Relaxed point defects in TiNbN2 (P4/mmm)

Each is one defect in a periodic cell, named by the atoms that it adds and removes. Nearby atoms may have rearranged, and its site needn't be the most stable one. Unless it was free, the lattice is the bulk crystal's, which may come from another functional.

Sb in place of one N atom (N35Nb18SbTi18), relaxed in r2SCAN:
72
Lattice="-3.0655 -3.0655 8.6472 6.1311 -6.1311 4.3236 3.0655 9.1966 0" pbc="T T T"
N -0.09 -0.054 2.116
Nb 4.63 4.547 2.139
Nb 1.526 4.669 2.138
N 3.165 6.121 2.148
N 3.053 -3.059 2.183
Nb 1.551 -1.445 2.171
N 3.095 0.034 2.178
N 3.002 3.056 2.229
Nb 1.436 1.434 2.511
N 4.553 -4.604 4.326
Ti 3.052 -3.035 4.334
N 1.513 -1.541 4.328
N 4.485 -1.42 4.307
Ti 0 0 4.324
Ti 6.108 0.01 4.293
N 7.541 1.434 4.321
N 4.565 1.549 4.32
Ti 3.081 3.107 4.332
Ti 6.101 3.067 4.299
N 1.533 4.598 4.324
N 4.595 4.607 4.332
Ti 3.037 6.121 4.29
Ti 5.883 -2.858 4.357
Ti 3.057 -0.006 4.363
Ti 0.028 3.076 4.357
N 1.555 1.562 4.517
Nb -1.436 -1.434 6.136
N -0.017 -3.081 6.444
N 6.154 3.038 6.438
Nb 1.575 -4.553 6.51
Nb 4.607 -4.59 6.478
N 3.066 -3.066 6.485
N 6.148 -3.05 6.527
Nb 4.556 -1.578 6.46
Nb 1.524 -1.541 6.493
N 3.043 0.028 6.533
N 6.043 -0.034 6.469
N 0.09 0.054 6.531
Nb 7.658 1.388 6.454
Nb 4.598 1.533 6.485
Nb 1.539 1.677 6.517
N -0.1 3.076 6.499
N 3.154 3.1 6.502
Nb 1.539 4.528 6.509
N 7.641 1.503 8.454
Ti 3.074 -6.125 8.608
N 4.618 -4.59 8.643
Ti 0.248 -3.273 8.614
Ti 3.079 -3.096 8.636
Sb -1.533 -1.533 8.647
N 1.578 -1.527 8.645
N 4.602 -1.541 8.639
Ti 6.115 -0.041 8.638
Ti 0 3.066 8.647
N 1.646 -4.711 8.663
Ti 3.095 -0.001 8.672
Ti 0.224 0.234 8.747
N 4.631 1.517 8.65
N 1.655 1.632 8.65
Ti 3.089 3.055 8.678
N 1.55 4.585 8.661
N 6.194 0.009 10.742
N 3.036 -6.165 10.793
Nb 4.58 -4.686 10.8
Nb 1.533 -4.598 10.809
N 3.078 -3.072 10.788
Nb 1.52 -1.505 10.794
Nb 4.567 -1.481 10.832
N 3.066 0 10.809
Nb 4.611 1.505 10.824
Ti 5.907 -0.234 12.871
N 4.581 -4.585 12.957
